Relaxed crystal structures

MgMnN2 (R-3m), no spin, relaxed in r2SCAN:
{"group": "R-3m", "cell": {"a": 2.864, "c": 14.583}, "sites": [["Mg", "3a", 0, 0, 0], ["Mn", "3b", 0, 0, 0.5], ["N", "6c", 0, 0, 0.2413]]}

MnMoN (Pmn21), relaxed in r2SCAN:
{"group": "Pmn2_1", "cell": {"a": 2.867, "b": 4.742, "c": 5.081}, "sites": [["Mn", "2a", 0, -0.0224, 0.332], ["Mo", "2a", 0, 0.5066, 0.6646], ["N", "2a", 0, 0.7641, -0.0103]]}

MnMoN (Pmn21), relaxed in PBEsol:
{"group": "Pmn2_1", "cell": {"a": 2.84, "b": 4.582, "c": 4.98}, "sites": [["Mn", "2a", 0, -0.0167, 0.33], ["Mo", "2a", 0, 0.5057, 0.6663], ["N", "2a", 0, 0.7764, -0.0042]]}

MnFeN2 (I-42d), relaxed in r2SCAN:
{"group": "I-42d", "cell": {"a": 4.429, "c": 8.792}, "sites": [["Mn", "4a", 0, 0, 0], ["Fe", "4b", 0, 0, 0.5], ["N", "8d", 0.2349, 0.25, 0.125]]}

MnFe2GaN4 (I-4), relaxed in r2SCAN:
{"group": "I-4", "cell": {"a": 4.449, "c": 9.07}, "sites": [["Mn", "2a", 0, 0, 0], ["Ga", "2c", 0, 0.5, 0.25], ["Fe", "2b", 0, 0, 0.5], ["Fe", "2d", 0, 0.5, 0.75], ["N", "8g", 0.2566, 0.2533, 0.1263]]}

MnFe3N4 (I-42m), relaxed in r2SCAN:
{"group": "I-42m", "cell": {"a": 4.399, "c": 8.986}, "sites": [["Mn", "2a", 0, 0, 0], ["Fe", "2b", 0, 0, 0.5], ["Fe", "4d", 0, 0.5, 0.25], ["N", "8i", 0.2534, 0.2534, 0.1228]]}

MnFe4N5 (I-4), relaxed in r2SCAN:
{"group": "I-4", "cell": {"a": 6.949, "c": 4.503}, "sites": [["Mn", "2a", 0, 0, 0], ["Fe", "8g", 0.2, 0.3991, 0.0006], ["N", "2c", 0, 0.5, 0.25], ["N", "8g", 0.202, 0.9011, 0.2473]]}

MnFe2N3 (Imm2), relaxed in r2SCAN:
{"group": "Imm2", "cell": {"a": 3.101, "b": 9.309, "c": 4.507}, "sites": [["Mn", "2a", 0, 0, 0], ["Fe", "4d", 0, 0.3328, -0.002], ["N", "2b", 0, 0.5, 0.7417], ["N", "4d", 0, 0.1669, 0.7529]]}

Mn2Fe5GaN8 (I-4m2), relaxed in r2SCAN:
{"group": "I-4m2", "cell": {"a": 6.298, "c": 8.915}, "sites": [["Ga", "2a", 0, 0, 0], ["Fe", "2b", 0, 0, 0.5], ["Mn", "4f", 0, 0.5, 0.002], ["Fe", "8h", 0.25, 0.75, 0.25], ["N", "8i", 0.2501, 0, 0.1257], ["N", "8i", 0.251, 0, 0.6268]]}

Mn2Fe5GaN8 (Cm), relaxed in r2SCAN:
{"group": "Im", "cell": {"a": 6.275, "b": 6.263, "c": 8.997, "beta": 90.27}, "sites": [["Ga", "2a", 0, 0, 0], ["Fe", "2a", 0.003, 0, 0.5001], ["Fe", "2a", 0.5051, 0, 0.0006], ["Fe", "2a", 0.4943, 0, 0.4983], ["Mn", "4b", 0.25, 0.2516, 0.2481], ["Fe", "4b", 0.7527, 0.2512, 0.2516], ["N", "2a", 0.2522, 0, 0.1245], ["N", "2a", 0.7496, 0, 0.1233], ["N", "2a", 0.249, 0, 0.6272], ["N", "2a", 0.7491, 0, 0.6277], ["N", "4b", 0.0019, 0.251, 0.8756], ["N", "4b", -0.0002, 0.2497, 0.372]]}

Mn2Fe5GaN8 (I4/mmm), relaxed in r2SCAN:
{"group": "I4/mmm", "cell": {"a": 5.97, "c": 8.456}, "sites": [["Ga", "2a", 0, 0, 0], ["Fe", "2b", 0, 0, 0.5], ["Mn", "4c", 0, 0.5, 0], ["Fe", "8f", 0.25, 0.25, 0.25], ["N", "4e", 0, 0, 0.249], ["N", "8h", 0.2474, 0.2474, 0], ["N", "4d", 0, 0.5, 0.25]]}

Mn2Fe5GaN8 (Cmm2), relaxed in r2SCAN:
{"group": "Cmm2", "cell": {"a": 6.299, "b": 6.271, "c": 8.931}, "sites": [["Ga", "2a", 0, 0, 0], ["Fe", "2b", 0, 0.5, -0.0009], ["Mn", "4c", 0.25, 0.25, 0.2537], ["Fe", "2a", 0, 0, 0.4976], ["Fe", "2b", 0, 0.5, 0.4984], ["Fe", "4c", 0.25, 0.25, 0.7464], ["N", "4d", 0.2493, 0, 0.127], ["N", "4e", 0, 0.2508, 0.3694], ["N", "4d", 0.2489, 0, 0.6227], ["N", "4e", 0, 0.253, 0.8756]]}
